Relaxed point defects in Mo2SSe3 (R3m)

Each is one defect in a periodic cell, named by the atoms that it adds and removes. Nearby atoms may have rearranged, and its site needn't be the most stable one. Unless it was free, the lattice is the bulk crystal's, which may come from another functional.

One Mo vacancy (Mo15S8Se24, charge -3, atomic moments summing to 0.6 μB), relaxed in r2SCAN+rVV10:
47
Lattice="-6.5471 -3.78 6.4665 0 7.5599 6.4665 -6.5471 3.78 -6.4665" pbc="T T T"
S -6.52 3.761 -4.941
Se -4.937 2.845 -1.665
Se -8.209 2.867 -1.66
Se -6.6 5.68 -1.665
Mo -9.829 1.855 -0.016
Mo -6.57 1.881 0.008
Mo -3.263 1.88 -0.015
Mo -8.287 4.784 -0.005
Mo -4.912 4.755 -0.007
Mo -6.542 7.58 -0.014
S -3.295 5.64 1.533
S -9.941 5.727 1.493
S -6.545 0.052 1.56
Se -9.789 -0.036 1.667
Se -3.247 0.025 1.681
Se -11.47 2.796 1.653
Se -1.635 2.818 1.655
Se -8.227 2.87 1.657
Se -4.922 2.853 1.661
Se -6.597 5.687 1.652
Se -8.155 8.536 1.684
Se -4.857 8.483 1.654
Se -8.184 -0.98 4.776
Se -4.924 -0.992 4.781
Se -6.602 1.817 4.774
Se -11.394 4.705 4.798
Se -1.63 4.758 4.778
Se -9.767 7.498 4.796
Se -3.268 7.552 4.792
S -9.852 1.873 4.911
Se -7.956 4.604 4.915
Se -4.984 4.749 4.906
S -6.54 7.595 4.931
S -3.389 1.961 4.961
Mo -8.286 0.914 6.442
Mo -4.996 0.902 6.448
Mo -6.542 -1.953 6.451
Mo -9.782 3.682 6.466
Mo -3.273 3.878 6.476
Mo -11.455 6.609 6.46
Mo -1.586 6.63 6.466
Mo -8.086 6.651 6.485
Mo -4.941 6.731 6.494
Se -6.595 1.899 8.053
Se -7.992 4.629 8.075
Se -4.896 4.802 8.149
S -6.522 3.754 11.392

One Mo vacancy (Mo15S8Se24, charge -5, atomic moments summing to 0.8 μB), relaxed in r2SCAN+rVV10:
47
Lattice="-6.5471 -3.78 6.4665 0 7.5599 6.4665 -6.5471 3.78 -6.4665" pbc="T T T"
S -6.54 3.774 -4.937
Se -8.187 2.844 -1.662
Se -4.923 2.831 -1.66
Se -6.566 5.675 -1.663
Mo -6.558 1.849 0.009
Mo -9.844 1.867 -0.021
Mo -3.242 1.875 -0.017
Mo -8.256 4.768 -0.009
Mo -4.881 4.751 -0.005
Mo -6.543 7.586 -0.017
S -6.554 -0.001 1.546
S -9.901 5.704 1.488
S -3.266 5.66 1.529
Se -9.829 -0.004 1.668
Se -3.243 0.021 1.682
Se -11.47 2.802 1.658
Se -4.907 2.838 1.659
Se -1.621 2.827 1.657
Se -8.207 2.854 1.658
Se -6.57 5.682 1.651
Se -8.158 8.529 1.685
Se -4.892 8.507 1.658
Se -8.173 -0.968 4.77
Se -4.926 -0.992 4.762
Se -6.569 1.822 4.769
Se -11.416 4.723 4.797
Se -1.621 4.754 4.772
Se -9.804 7.524 4.793
Se -3.276 7.539 4.793
S -9.822 1.897 4.928
S -3.343 1.935 4.947
Se -8.112 4.687 4.865
Se -4.975 4.7 4.936
S -6.546 7.54 4.953
Mo -6.544 -1.946 6.445
Mo -8.244 0.916 6.442
Mo -4.941 0.883 6.44
Mo -9.827 3.723 6.477
Mo -3.222 3.831 6.467
Mo -11.491 6.633 6.457
Mo -1.589 6.634 6.463
Mo -8.161 6.651 6.49
Mo -4.91 6.689 6.506
Se -6.545 1.93 8.024
Se -8.172 4.722 8.142
Se -4.859 4.775 8.172
S -6.543 3.767 11.377

One interstitial S atom (Mo16S9Se24, charge -1, atomic moments summing to 0.8 μB), loosely relaxed in r2SCAN+rVV10:
49
Lattice="-6.5471 -3.78 6.4665 0 7.5599 6.4665 -6.5471 3.78 -6.4665" pbc="T T T"
S -6.509 3.827 -4.908
Se -4.95 2.835 -1.78
Se -8.228 2.895 -1.701
Se -6.618 5.71 -1.653
Mo -6.597 1.828 -0.133
Mo -3.307 1.883 -0.114
Mo -4.882 4.755 -0.105
Mo -9.825 1.901 -0.027
Mo -8.211 4.729 0.079
Mo -6.512 7.568 0.081
S -3.283 5.698 1.396
S -6.567 0.03 1.489
Se -4.969 2.813 1.508
Se -1.695 2.869 1.548
Se -9.797 0.001 1.628
Se -8.159 2.777 1.649
Se -3.304 0.078 1.674
Se -11.469 2.793 1.678
S -9.816 5.619 1.663
Se -6.477 5.632 1.685
Se -4.842 8.509 1.676
Se -8.133 8.539 1.786
S -3.163 3.699 3.13
Se -8.158 -0.954 4.729
Se -4.904 -0.899 4.792
S -9.834 1.923 4.814
Se -6.478 1.9 4.792
Se -11.499 4.745 4.787
Se -8.149 4.725 4.755
Se -3.247 7.486 4.789
Se -9.838 7.555 4.788
Se -4.849 4.692 4.902
S -6.528 7.505 4.869
Se -1.611 4.749 4.984
S -3.274 1.883 5.113
Mo -6.511 -1.942 6.401
Mo -8.231 0.999 6.356
Mo -9.819 3.775 6.376
Mo -8.142 6.621 6.419
Mo -6.554 3.774 6.486
Mo -11.492 6.631 6.467
Mo -4.938 6.646 6.483
Mo -4.889 0.949 6.555
Mo -3.253 3.737 6.635
Mo -1.588 6.675 6.565
Se -6.622 1.877 8.133
Se -8.211 4.729 8.099
Se -4.952 4.758 8.195
S -6.563 3.745 11.398

One interstitial Se atom (Mo16S8Se25, charge -2), relaxed in r2SCAN+rVV10:
49
Lattice="-6.5471 -3.78 6.4665 0 7.5599 6.4665 -6.5471 3.78 -6.4665" pbc="T T T"
S -6.506 3.848 -4.831
Se -4.939 2.781 -1.728
Se -8.183 2.857 -1.666
Se -6.623 5.703 -1.716
Mo -4.977 4.709 -0.13
Mo -9.828 1.902 -0.026
Mo -6.553 1.852 -0.002
Mo -3.29 1.941 0.02
Mo -8.232 4.755 0.009
Mo -6.373 7.528 0.094
S -3.285 5.695 1.106
S -6.596 0.03 1.591
Se -11.47 2.838 1.636
Se -4.936 2.886 1.647
Se -1.61 2.898 1.586
S -9.856 5.593 1.597
Se -9.825 0.019 1.654
Se -8.197 2.837 1.652
Se -6.51 5.603 1.691
Se -4.824 8.522 1.744
Se -3.324 0.083 1.772
Se -8.155 8.461 1.784
Se -2.628 5.335 3.131
Se -8.186 -1.034 4.703
Se -6.479 1.934 4.703
Se -11.535 4.802 4.72
Se -4.928 -0.952 4.766
S -9.858 1.926 4.793
Se -8.151 4.771 4.759
Se -9.849 7.542 4.827
Se -4.938 4.744 4.893
Se -3.285 7.544 4.947
S -3.265 1.959 4.961
S -6.518 7.545 4.953
Se -1.64 4.686 5.239
Mo -8.143 0.916 6.257
Mo -9.881 3.88 6.334
Mo -6.558 -1.95 6.438
Mo -4.862 0.966 6.422
Mo -6.562 3.785 6.488
Mo -11.54 6.623 6.503
Mo -8.135 6.644 6.471
Mo -3.423 3.711 6.636
Mo -4.986 6.628 6.573
Mo -1.592 6.714 6.656
Se -6.575 1.825 8.04
Se -8.242 4.715 8.104
Se -5.025 4.724 8.282
S -6.619 3.73 11.437

One interstitial Se atom (Mo16S8Se25, charge -1, atomic moments summing to 0.8 μB), relaxed in r2SCAN+rVV10:
49
Lattice="-6.5471 -3.78 6.4665 0 7.5599 6.4665 -6.5471 3.78 -6.4665" pbc="T T T"
S -6.501 3.854 -4.841
Se -4.94 2.773 -1.735
Se -8.184 2.865 -1.658
Se -6.63 5.716 -1.707
Mo -4.971 4.708 -0.147
Mo -9.83 1.9 -0.025
Mo -6.551 1.852 -0.004
Mo -3.29 1.933 0.011
Mo -8.231 4.769 0.021
Mo -6.432 7.527 0.105
S -3.296 5.683 1.109
S -6.596 0.03 1.584
Se -11.468 2.841 1.635
Se -4.932 2.89 1.632
Se -1.608 2.9 1.573
S -9.858 5.592 1.611
Se -9.822 0.019 1.658
Se -8.196 2.836 1.652
Se -6.5 5.602 1.689
Se -4.823 8.508 1.709
Se -3.322 0.092 1.778
Se -8.158 8.478 1.808
Se -2.645 5.301 3.133
Se -8.183 -1.031 4.703
Se -6.478 1.933 4.705
Se -8.147 4.777 4.744
Se -4.919 -0.946 4.767
S -9.86 1.919 4.775
Se -11.538 4.785 4.755
Se -9.848 7.544 4.821
Se -4.923 4.734 4.924
Se -3.28 7.542 4.939
S -3.266 1.968 4.973
S -6.517 7.541 4.961
Se -1.648 4.712 5.227
Mo -8.16 0.928 6.251
Mo -9.846 3.853 6.327
Mo -6.547 -1.941 6.432
Mo -4.863 0.967 6.426
Mo -6.588 3.783 6.487
Mo -11.527 6.629 6.501
Mo -8.145 6.638 6.469
Mo -4.971 6.636 6.576
Mo -3.383 3.708 6.655
Mo -1.604 6.713 6.66
Se -6.586 1.827 8.036
Se -8.246 4.715 8.106
Se -5.023 4.72 8.266
S -6.615 3.731 11.446

One interstitial Mo atom (Mo17S8Se24, charge +4, atomic moments summing to 1.8 μB), relaxed in r2SCAN+rVV10:
49
Lattice="-6.5471 -3.78 6.4665 0 7.5599 6.4665 -6.5471 3.78 -6.4665" pbc="T T T"
S -6.534 3.779 -4.926
Se -8.174 2.805 -1.698
Se -4.927 2.831 -1.662
Se -6.5 5.655 -1.702
Mo -8.188 4.747 -0.06
Mo -6.579 1.843 -0.005
Mo -9.819 1.89 -0.018
Mo -3.272 1.878 -0.019
Mo -4.893 4.737 -0.003
Mo -6.51 7.536 -0.015
S -9.82 5.692 1.442
S -6.557 -0.001 1.54
Se -11.429 2.862 1.641
Se -8.209 2.861 1.641
S -3.271 5.609 1.585
Se -8.192 8.509 1.606
Se -9.819 0.016 1.683
Se -3.273 -0.008 1.666
Se -4.948 2.808 1.655
Se -1.595 2.808 1.653
Se -6.579 5.668 1.656
Se -4.924 8.504 1.693
Mo -3.27 3.748 3.36
Se -4.917 -0.976 4.768
Se -8.164 -0.949 4.804
Se -6.592 1.874 4.763
Se -11.393 4.721 4.823
Se -8.247 4.721 4.822
Se -5.013 4.804 4.801
Se -1.53 4.805 4.802
Se -9.82 7.533 4.804
Se -3.272 7.597 4.773
S -3.272 1.869 4.869
S -6.587 7.578 4.927
S -9.82 1.895 4.97
Mo -4.902 0.967 6.406
Mo -6.581 3.756 6.449
Mo -3.271 3.77 6.374
Mo -4.943 6.687 6.445
Mo -1.601 6.687 6.446
Mo -6.51 -1.937 6.462
Mo -8.197 0.958 6.462
Mo -9.818 3.74 6.524
Mo -11.482 6.627 6.489
Mo -8.155 6.626 6.489
Se -6.512 1.888 8.121
Se -4.9 4.729 8.071
Se -8.166 4.724 8.159
S -6.504 3.797 11.394

One interstitial Mo atom (Mo17S8Se24, charge +2, atomic moments summing to 1.8 μB), loosely relaxed in r2SCAN+rVV10:
49
Lattice="-6.5471 -3.78 6.4665 0 7.5599 6.4665 -6.5471 3.78 -6.4665" pbc="T T T"
S -6.535 3.792 -4.921
Se -8.18 2.824 -1.688
Se -4.941 2.826 -1.708
Se -6.536 5.677 -1.704
Mo -3.272 1.856 -0.093
Mo -6.573 1.849 -0.01
Mo -9.819 1.896 -0.014
Mo -4.893 4.738 -0.05
Mo -8.195 4.753 -0.038
Mo -6.518 7.539 0.007
S -6.555 0.012 1.546
S -3.272 5.581 1.532
S -9.819 5.684 1.487
Se -4.891 2.805 1.595
Se -1.652 2.805 1.593
Se -11.443 2.855 1.646
Se -8.195 2.855 1.646
Se -8.189 8.51 1.649
Se -9.819 0.02 1.685
Se -3.272 0.03 1.669
Se -6.552 5.649 1.652
Se -4.915 8.501 1.7
Mo -3.271 3.775 3.347
Se -8.151 -0.954 4.758
Se -4.911 -0.956 4.777
Se -6.557 1.897 4.761
Se -11.413 4.724 4.829
Se -8.227 4.725 4.828
Se -4.995 4.794 4.813
Se -1.549 4.794 4.813
Se -9.819 7.536 4.816
Se -3.272 7.531 4.755
S -9.82 1.912 4.933
S -3.272 1.902 4.897
S -6.569 7.56 4.942
Mo -8.197 0.958 6.417
Mo -4.896 0.973 6.427
Mo -3.271 3.767 6.448
Mo -6.515 -1.932 6.455
Mo -9.818 3.743 6.514
Mo -6.573 3.759 6.472
Mo -11.482 6.627 6.495
Mo -8.155 6.627 6.495
Mo -4.924 6.675 6.476
Mo -1.619 6.675 6.476
Se -6.539 1.87 8.118
Se -4.902 4.73 8.115
Se -8.175 4.721 8.166
S -6.522 3.78 11.408

One interstitial Mo atom (Mo17S8Se24, charge +3, atomic moments summing to 2.7 μB), loosely relaxed in r2SCAN+rVV10:
49
Lattice="-6.5471 -3.78 6.4665 0 7.5599 6.4665 -6.5471 3.78 -6.4665" pbc="T T T"
S -6.535 3.784 -4.924
Se -8.179 2.821 -1.695
Se -4.933 2.827 -1.684
Se -6.519 5.666 -1.703
Mo -6.582 1.842 -0.013
Mo -9.819 1.893 -0.021
Mo -3.272 1.874 -0.046
Mo -4.894 4.738 -0.028
Mo -8.189 4.754 -0.045
Mo -6.519 7.533 0.001
S -6.556 0.004 1.543
S -9.819 5.694 1.469
Se -4.938 2.809 1.616
Se -1.605 2.809 1.614
Se -11.432 2.857 1.642
Se -8.206 2.856 1.642
S -3.271 5.599 1.553
Se -8.192 8.508 1.634
Se -9.819 0.017 1.681
Se -3.272 0.009 1.672
Se -6.565 5.658 1.657
Se -4.922 8.501 1.698
Mo -3.272 3.759 3.32
Se -8.158 -0.953 4.782
Se -4.913 -0.96 4.771
Se -6.573 1.886 4.762
Se -11.406 4.719 4.828
Se -8.233 4.718 4.827
Se -5.021 4.805 4.8
Se -1.523 4.806 4.8
Se -9.819 7.531 4.81
Se -3.272 7.569 4.772
S -9.82 1.905 4.949
S -3.272 1.889 4.884
S -6.576 7.564 4.933
Mo -8.196 0.958 6.437
Mo -4.901 0.974 6.421
Mo -3.271 3.774 6.424
Mo -6.507 -1.939 6.454
Mo -9.818 3.744 6.519
Mo -6.572 3.752 6.466
Mo -11.484 6.624 6.492
Mo -8.152 6.624 6.492
Mo -4.933 6.679 6.466
Mo -1.61 6.678 6.467
Se -6.526 1.878 8.124
Se -4.899 4.728 8.1
Se -8.168 4.721 8.164
S -6.515 3.784 11.399

One interstitial Mo atom (Mo17S8Se24, charge +1, atomic moments summing to 0.9 μB), relaxed in r2SCAN+rVV10:
49
Lattice="-6.5471 -3.78 6.4665 0 7.5599 6.4665 -6.5471 3.78 -6.4665" pbc="T T T"
S -6.534 3.794 -4.92
Se -8.181 2.834 -1.686
Se -4.943 2.824 -1.718
Se -6.557 5.687 -1.709
Mo -3.272 1.861 -0.099
Mo -4.901 4.744 -0.07
Mo -6.57 1.846 -0.012
Mo -9.818 1.898 -0.016
Mo -8.194 4.756 -0.031
Mo -6.522 7.538 0.012
S -6.556 0.014 1.547
S -3.271 5.556 1.53
S -9.82 5.68 1.498
Se -11.446 2.847 1.648
Se -8.191 2.848 1.648
Se -4.887 2.833 1.585
Se -1.656 2.833 1.584
Se -9.818 0.022 1.682
Se -3.272 0.038 1.661
Se -6.54 5.645 1.655
Se -8.183 8.515 1.658
Se -4.911 8.499 1.701
Mo -3.272 3.737 3.374
Se -8.148 -0.956 4.748
Se -4.911 -0.947 4.78
Se -6.535 1.907 4.756
Se -11.415 4.72 4.832
Se -8.224 4.72 4.832
Se -4.983 4.774 4.816
Se -1.56 4.775 4.815
Se -9.819 7.537 4.816
Se -3.273 7.523 4.756
S -9.82 1.915 4.921
S -3.273 1.932 4.906
S -6.571 7.557 4.937
Mo -8.188 0.964 6.396
Mo -4.897 0.975 6.435
Mo -6.519 -1.934 6.454
Mo -9.818 3.734 6.515
Mo -6.57 3.757 6.477
Mo -3.271 3.77 6.468
Mo -11.483 6.629 6.494
Mo -8.154 6.629 6.494
Mo -4.934 6.672 6.473
Mo -1.609 6.672 6.473
Se -6.551 1.865 8.121
Se -4.908 4.735 8.123
Se -8.179 4.719 8.168
S -6.521 3.776 11.404

S in place of one Mo atom (Mo15S9Se24, charge +2, atomic moments summing to 1.6 μB), relaxed in r2SCAN+rVV10:
48
Lattice="-6.5471 -3.78 6.4665 0 7.5599 6.4665 -6.5471 3.78 -6.4665" pbc="T T T"
S -6.558 3.766 -4.942
Se -8.178 2.839 -1.67
Se -4.921 2.842 -1.67
Se -6.538 5.652 -1.667
Mo -9.826 1.889 -0.006
Mo -6.549 1.857 -0.003
Mo -3.271 1.885 -0.019
Mo -8.214 4.737 -0.003
Mo -4.878 4.731 0.007
Mo -6.532 7.562 -0.017
S -6.523 0 1.517
S -9.813 5.687 1.52
S -3.304 5.65 1.574
Se -9.87 0.033 1.689
Se -3.247 -0.002 1.665
Se -11.461 2.773 1.689
Se -8.181 2.838 1.671
Se -4.91 2.824 1.665
Se -1.651 2.795 1.677
Se -6.55 5.67 1.66
Se -8.161 8.51 1.664
Se -4.927 8.499 1.68
Se -1.583 4.734 4.744
Se -3.222 7.586 4.743
Se -4.92 -0.994 4.776
Se -8.175 -0.936 4.794
Se -6.479 1.821 4.849
Se -11.423 4.716 4.794
Se -4.795 4.799 4.771
Se -9.864 7.577 4.777
S -9.824 1.888 4.936
S -3.269 1.878 4.924
Se -8.171 4.822 4.855
S -6.554 7.577 4.927
Mo -3.17 3.766 6.421
Mo -1.6 6.619 6.446
Mo -4.871 6.712 6.414
Mo -6.551 -1.934 6.463
Mo -8.24 0.919 6.492
Mo -4.839 0.88 6.479
Mo -9.847 3.739 6.497
Mo -11.488 6.624 6.465
Mo -8.201 6.709 6.479
S -7.274 3.346 6.596
Se -4.976 4.691 7.816
Se -6.5 1.731 8.197
Se -8.266 4.855 8.208
S -6.538 3.773 11.391

S in place of one Mo atom (Mo15S9Se24, charge +4), relaxed in r2SCAN+rVV10:
48
Lattice="-6.5471 -3.78 6.4665 0 7.5599 6.4665 -6.5471 3.78 -6.4665" pbc="T T T"
S -6.557 3.767 -4.942
Se -8.179 2.845 -1.672
Se -4.917 2.841 -1.667
Se -6.532 5.655 -1.663
Mo -9.833 1.895 -0.015
Mo -6.561 1.863 0.003
Mo -3.269 1.881 -0.005
Mo -8.217 4.737 0.001
Mo -4.866 4.732 -0.003
Mo -6.531 7.561 -0.003
S -6.545 0.037 1.541
S -9.801 5.66 1.539
S -3.294 5.655 1.564
Se -9.871 0.033 1.681
Se -3.216 0.038 1.734
Se -11.469 2.774 1.68
Se -8.193 2.84 1.67
Se -4.907 2.845 1.671
Se -1.647 2.824 1.678
Se -6.525 5.66 1.665
Se -8.11 8.513 1.737
Se -4.893 8.493 1.681
Se -1.572 4.74 4.736
Se -3.22 7.579 4.741
Se -8.195 -0.964 4.778
Se -4.932 -1.016 4.757
Se -6.494 1.744 4.784
Se -11.442 4.715 4.784
Se -8.226 4.852 4.794
Se -9.887 7.586 4.763
S -9.846 1.877 4.897
S -3.247 1.889 4.916
S -6.535 7.599 4.926
Se -4.951 4.702 5.252
S -7.337 3.298 6.433
Mo -6.562 -1.925 6.462
Mo -8.263 0.913 6.458
Mo -4.828 0.861 6.451
Mo -9.854 3.727 6.464
Mo -3.008 3.726 6.468
Mo -11.488 6.618 6.465
Mo -1.63 6.597 6.473
Mo -8.211 6.725 6.454
Mo -4.843 6.868 6.474
Se -4.943 4.705 7.703
Se -6.485 1.757 8.11
Se -8.204 4.852 8.111
S -6.562 3.762 11.409

S in place of one Mo atom (Mo15S9Se24, charge +3, atomic moments summing to 0.7 μB), relaxed in r2SCAN+rVV10:
48
Lattice="-6.5471 -3.78 6.4665 0 7.5599 6.4665 -6.5471 3.78 -6.4665" pbc="T T T"
S -6.558 3.762 -4.943
Se -4.931 2.839 -1.668
Se -8.188 2.851 -1.672
Se -6.538 5.655 -1.671
Mo -9.83 1.9 -0.006
Mo -6.566 1.853 -0.003
Mo -3.28 1.876 -0.019
Mo -4.878 4.732 0.005
Mo -8.224 4.75 -0.008
Mo -6.543 7.562 -0.02
S -6.522 -0.002 1.515
S -9.829 5.702 1.516
S -3.313 5.647 1.582
Se -9.869 0.038 1.691
Se -3.245 -0.004 1.668
Se -11.474 2.772 1.691
Se -4.922 2.823 1.662
Se -1.664 2.789 1.679
Se -8.19 2.853 1.669
Se -6.554 5.673 1.656
Se -8.149 8.516 1.68
Se -4.915 8.495 1.672
Se -1.566 4.743 4.725
Se -3.222 7.585 4.736
Se -4.932 -1.001 4.771
Se -8.19 -0.94 4.794
Se -6.494 1.79 4.846
Se -11.408 4.713 4.801
Se -4.781 4.806 4.78
Se -9.864 7.584 4.777
S -9.827 1.886 4.929
S -3.288 1.894 4.915
Se -8.135 4.822 4.863
S -6.552 7.578 4.923
Mo -3.14 3.793 6.415
Mo -1.602 6.608 6.445
Mo -4.872 6.725 6.415
Mo -6.56 -1.933 6.463
Mo -8.263 0.915 6.494
Mo -4.836 0.87 6.473
Mo -9.819 3.725 6.499
Mo -11.481 6.629 6.465
Mo -8.207 6.705 6.477
S -7.254 3.318 6.608
Se -4.934 4.709 7.844
Se -6.507 1.708 8.199
Se -8.24 4.856 8.208
S -6.538 3.77 11.392

S in place of one Mo atom (Mo15S9Se24, charge +1, atomic moments summing to 2.4 μB), relaxed in r2SCAN+rVV10:
48
Lattice="-6.5471 -3.78 6.4665 0 7.5599 6.4665 -6.5471 3.78 -6.4665" pbc="T T T"
S -6.546 3.771 -4.934
Se -8.175 2.842 -1.67
Se -4.92 2.834 -1.668
Se -6.544 5.662 -1.665
Mo -9.828 1.887 -0.016
Mo -6.549 1.859 0.001
Mo -3.271 1.881 -0.01
Mo -8.212 4.74 -0.001
Mo -4.875 4.735 -0.004
Mo -6.541 7.567 -0.008
S -6.539 0.007 1.526
S -9.816 5.673 1.525
S -3.286 5.66 1.546
Se -9.856 0.023 1.678
Se -3.237 0.015 1.693
Se -11.464 2.789 1.673
Se -8.188 2.837 1.664
Se -4.911 2.836 1.665
Se -1.642 2.815 1.663
Se -6.538 5.67 1.661
Se -8.143 8.516 1.697
Se -4.904 8.5 1.666
Se -8.186 -0.965 4.788
Se -4.925 -0.991 4.769
Se -6.507 1.769 4.754
Se -11.446 4.722 4.793
Se -1.61 4.739 4.771
Se -8.228 4.825 4.761
Se -9.863 7.573 4.768
Se -3.241 7.557 4.771
S -9.831 1.883 4.913
S -3.267 1.898 4.934
Se -4.881 4.743 4.922
S -6.535 7.567 4.939
Mo -6.553 -1.939 6.46
Mo -8.228 0.92 6.459
Mo -4.838 0.888 6.457
S -7.261 3.342 6.462
Mo -9.836 3.746 6.464
Mo -3.166 3.765 6.47
Mo -11.489 6.627 6.462
Mo -1.598 6.62 6.467
Mo -8.196 6.704 6.458
Mo -4.877 6.714 6.47
Se -4.877 4.748 8.027
Se -6.504 1.774 8.161
Se -8.221 4.824 8.163
S -6.55 3.767 11.392

Se in place of one Mo atom (Mo15S8Se25, charge +2), relaxed in r2SCAN+rVV10:
48
Lattice="-6.5471 -3.78 6.4665 0 7.5599 6.4665 -6.5471 3.78 -6.4665" pbc="T T T"
S -6.532 3.687 -4.912
Se -8.179 2.83 -1.665
Se -4.903 2.858 -1.684
Se -6.605 5.687 -1.717
Mo -3.246 1.77 -0.1
Mo -6.532 1.838 -0.016
Mo -9.819 1.879 0.004
Mo -8.19 4.754 0.001
Mo -5.004 4.803 -0.03
Mo -6.558 7.56 -0.017
S -6.549 0.018 1.549
Se -1.589 2.699 1.606
Se -4.857 2.85 1.588
S -9.759 5.686 1.561
S -3.484 5.734 1.585
Se -9.816 0.011 1.68
Se -3.263 -0.005 1.674
Se -11.468 2.838 1.663
Se -8.157 2.822 1.661
Se -6.581 5.694 1.69
Se -8.183 8.503 1.667
Se -4.94 8.536 1.67
Se -8.201 -1.081 4.802
Se -6.393 1.883 4.785
Se -8.188 4.749 4.796
Se -4.909 4.733 4.81
Se -1.656 4.721 4.789
Se -11.464 4.756 4.785
Se -3.301 7.45 4.756
Se -9.811 7.568 4.791
Se -4.943 -0.935 4.853
S -3.228 1.901 4.93
S -9.982 1.964 4.897
S -6.552 7.561 4.918
Mo -6.552 -2.051 6.514
Mo -4.773 1.011 6.489
Se -8.214 1.64 6.53
Mo -3.266 3.746 6.475
Mo -9.858 3.823 6.476
Mo -6.534 3.827 6.481
Mo -11.477 6.634 6.458
Mo -8.149 6.649 6.472
Mo -4.957 6.637 6.473
Mo -1.611 6.613 6.46
Se -6.373 1.949 8.219
Se -8.194 4.763 8.161
Se -4.898 4.757 8.152
S -6.552 3.745 11.375

Se in place of one Mo atom (Mo15S8Se25, charge +4), loosely relaxed in r2SCAN+rVV10:
48
Lattice="-6.5471 -3.78 6.4665 0 7.5599 6.4665 -6.5471 3.78 -6.4665" pbc="T T T"
S -6.537 3.716 -4.91
Se -8.171 2.832 -1.677
Se -4.905 2.849 -1.664
Se -6.587 5.676 -1.712
Mo -6.545 1.847 -0.006
Mo -3.314 1.769 -0.014
Mo -9.817 1.881 -0.014
Mo -8.194 4.746 -0.001
Mo -4.999 4.792 -0.008
Mo -6.541 7.548 -0.01
S -6.56 0.009 1.54
S -3.382 5.749 1.525
Se -1.631 2.681 1.649
Se -11.456 2.845 1.648
Se -4.904 2.844 1.648
S -9.774 5.678 1.557
Se -3.288 -0.055 1.697
Se -9.803 0.006 1.669
Se -8.178 2.825 1.664
Se -6.582 5.685 1.707
Se -8.185 8.496 1.655
Se -4.949 8.538 1.691
Se -8.172 -1.088 4.812
Se -4.923 -0.931 4.801
Se -6.467 1.938 4.82
Se -8.19 4.725 4.795
Se -1.645 4.723 4.802
Se -11.495 4.765 4.762
Se -4.861 4.766 4.762
Se -3.287 7.493 4.76
Se -9.809 7.558 4.782
S -3.222 1.898 4.901
S -9.919 1.958 4.947
S -6.556 7.57 4.915
Mo -6.472 3.866 6.445
Mo -6.505 -2.052 6.463
Se -8.211 0.893 6.508
Mo -4.766 1 6.457
Mo -3.276 3.735 6.463
Mo -9.904 3.823 6.456
Mo -11.475 6.634 6.463
Mo -8.148 6.629 6.457
Mo -4.949 6.639 6.464
Mo -1.61 6.633 6.464
Se -6.454 1.956 8.111
Se -8.184 4.718 8.11
Se -4.873 4.756 8.157
S -6.539 3.715 11.37

Se in place of one Mo atom (Mo15S8Se25, charge -2), loosely relaxed in r2SCAN+rVV10:
48
Lattice="-6.5471 -3.78 6.4665 0 7.5599 6.4665 -6.5471 3.78 -6.4665" pbc="T T T"
S -6.548 3.77 -4.928
Se -8.176 2.838 -1.668
Se -4.921 2.838 -1.669
Se -6.549 5.667 -1.661
Mo -6.547 1.849 0
Mo -9.834 1.883 -0.012
Mo -3.262 1.884 -0.012
Mo -8.216 4.736 0
Mo -4.88 4.735 0
Mo -6.547 7.595 -0.011
S -6.547 -0.01 1.528
S -9.826 5.655 1.521
S -3.272 5.654 1.521
Se -9.848 0.019 1.668
Se -3.248 0.019 1.665
Se -11.467 2.814 1.671
Se -8.183 2.829 1.665
Se -4.913 2.829 1.665
Se -1.629 2.815 1.671
Se -6.548 5.676 1.657
Se -8.152 8.514 1.687
Se -4.943 8.514 1.688
Se -8.342 4.756 4.732
Se -4.753 4.755 4.731
Se -8.166 -0.954 4.788
Se -4.93 -0.956 4.788
Se -6.549 1.827 4.799
Se -11.48 4.736 4.77
Se -1.614 4.736 4.767
Se -9.849 7.567 4.791
Se -3.248 7.568 4.789
S -9.82 1.875 4.943
S -3.278 1.874 4.943
S -6.549 7.553 4.928
Se -6.548 4.404 6.446
Mo -6.548 -1.945 6.463
Mo -8.23 0.92 6.466
Mo -4.867 0.918 6.467
Mo -9.933 3.739 6.467
Mo -3.16 3.739 6.466
Mo -11.502 6.629 6.463
Mo -1.593 6.628 6.462
Mo -8.205 6.664 6.462
Mo -4.89 6.663 6.46
Se -6.547 1.831 8.126
Se -8.331 4.759 8.195
Se -4.762 4.759 8.193
S -6.548 3.771 11.383

Se in place of one Mo atom (Mo15S8Se25, charge -4), relaxed in r2SCAN+rVV10:
48
Lattice="-6.5471 -3.78 6.4665 0 7.5599 6.4665 -6.5471 3.78 -6.4665" pbc="T T T"
S -6.549 3.763 -4.933
Se -8.178 2.828 -1.671
Se -4.919 2.829 -1.671
Se -6.548 5.666 -1.64
Mo -6.548 1.833 -0.003
Mo -9.841 1.877 -0.014
Mo -3.251 1.879 -0.015
Mo -8.239 4.729 0.002
Mo -4.855 4.73 0.003
Mo -6.547 7.619 -0.01
S -6.548 -0.035 1.508
S -9.834 5.653 1.522
S -3.261 5.653 1.522
Se -6.548 5.676 1.646
Se -9.861 0.015 1.692
Se -3.235 0.015 1.69
Se -11.469 2.804 1.673
Se -8.184 2.812 1.667
Se -4.911 2.811 1.666
Se -1.626 2.804 1.675
Se -8.155 8.515 1.699
Se -4.941 8.516 1.701
Se -8.396 4.759 4.68
Se -4.701 4.76 4.678
Se -8.166 -0.956 4.783
Se -4.931 -0.958 4.785
Se -6.549 1.837 4.815
Se -11.472 4.734 4.761
Se -1.623 4.733 4.76
Se -9.86 7.568 4.757
Se -3.237 7.569 4.757
S -9.811 1.884 4.94
S -3.287 1.883 4.94
S -6.55 7.531 4.94
Se -6.544 4.617 6.441
Mo -6.548 -1.954 6.46
Mo -8.229 0.915 6.468
Mo -4.866 0.916 6.468
Mo -9.94 3.742 6.474
Mo -3.155 3.74 6.472
Mo -11.487 6.619 6.461
Mo -8.279 6.634 6.461
Mo -4.818 6.633 6.46
Mo -1.609 6.619 6.46
Se -6.547 1.832 8.125
Se -8.375 4.763 8.246
Se -4.719 4.763 8.248
S -6.549 3.763 11.382
